Relaxed point defects in V6Fe7 (R-3m)

Each is one defect in a periodic cell, named by the atoms that it adds and removes. Nearby atoms may have rearranged, and its site needn't be the most stable one. Unless it was free, the lattice is the bulk crystal's, which may come from another functional.

Hf in place of one V atom (Fe28HfV23, net moment 32.7 μB), relaxed in r2SCAN:
52
Lattice="9.3882 0 0 -4.6941 8.1304 0 4.6941 -2.7101 8.396" pbc="T T T"
Fe -2.305 4.09 0
Fe 2.313 4.091 0
Fe 0.005 8.088 0
V 0.005 2.72 0.45
Hf 4.699 2.713 0.426
V -2.336 6.775 0.45
V 2.343 6.773 0.45
Fe 1.18 0.681 1.935
Fe 8.217 0.681 1.935
Fe 4.699 6.775 1.935
Fe 3.519 0.671 1.965
Fe 5.879 0.67 1.966
Fe 2.34 2.712 1.965
Fe 7.058 2.712 1.966
Fe -1.157 4.752 1.965
Fe 1.167 4.752 1.966
Fe 3.52 4.757 1.966
Fe 5.877 4.756 1.966
Fe 0.005 6.764 1.966
V 0.005 2.713 3.086
V -2.342 6.778 3.086
V 2.353 6.779 3.088
V 4.7 2.713 3.164
V 4.699 -0.002 4.228
V 9.394 0.003 4.191
V 2.35 1.357 4.186
V 7.049 1.356 4.185
V 2.348 4.071 4.228
V 7.05 4.07 4.228
V 0.004 5.423 4.187
V 4.699 5.427 4.185
V 7.042 -1.355 5.321
V 11.745 -1.355 5.32
V 4.699 2.713 5.335
V 9.393 2.719 5.32
Fe 9.393 -1.359 6.41
Fe 4.699 -1.349 6.443
Fe 3.531 0.673 6.449
Fe 5.866 0.674 6.449
Fe 8.214 0.683 6.409
Fe 10.571 0.683 6.409
Fe 2.349 2.721 6.449
Fe 7.048 2.722 6.449
Fe 1.181 4.744 6.443
Fe 3.517 4.743 6.449
Fe 5.881 4.743 6.449
Fe 8.217 4.744 6.443
V 6.994 -1.383 7.931
V 11.793 -1.384 7.93
V 9.393 2.775 7.93
V 4.696 2.711 7.954
Fe 4.699 -2.707 8.386

Hf in place of one Fe atom (Fe27HfV24, net moment 29.1 μB), relaxed in r2SCAN:
52
Lattice="9.3882 0 0 -4.6941 8.1304 0 4.6941 -2.7101 8.396" pbc="T T T"
Hf 0.006 0.004 0.005
Fe 4.699 0.001 0.002
Fe -2.343 4.067 0.001
Fe 2.35 4.069 0.002
V 4.699 2.713 0.5
V 0.005 2.823 0.461
V -2.247 6.723 0.461
V 2.257 6.723 0.459
Fe 3.522 0.683 1.947
Fe 5.876 0.683 1.946
Fe 2.353 2.708 1.947
Fe 7.046 2.708 1.947
Fe -1.165 4.747 1.942
Fe 1.175 4.747 1.943
Fe 3.53 4.747 1.946
Fe 5.868 4.748 1.947
Fe 0.005 6.774 1.943
Fe 1.209 0.698 2.065
Fe 8.188 0.698 2.066
Fe 4.698 6.742 2.066
V 0.004 2.721 3.082
V 4.699 2.713 3.088
V -2.335 6.773 3.082
V 2.346 6.775 3.08
V 0.004 5.423 4.128
V 4.7 0.008 4.205
V 2.358 1.361 4.195
V 7.041 1.361 4.195
V 2.357 4.066 4.205
V 7.04 4.064 4.205
V 4.699 5.417 4.195
V 9.393 0.003 4.274
V 11.736 -1.35 5.317
V 7.051 -1.35 5.316
V 4.699 2.713 5.311
V 9.393 2.708 5.317
Fe 4.698 -1.318 6.337
Fe 1.208 4.727 6.337
Fe 8.189 4.728 6.338
Fe 9.393 -1.349 6.457
Fe 3.529 0.678 6.452
Fe 5.868 0.678 6.452
Fe 8.222 0.678 6.457
Fe 10.564 0.678 6.456
Fe 2.352 2.717 6.452
Fe 7.046 2.717 6.451
Fe 3.521 4.743 6.452
Fe 5.876 4.743 6.452
V 7.141 -1.297 7.938
V 11.645 -1.298 7.938
V 9.393 2.603 7.938
V 4.699 2.713 7.899
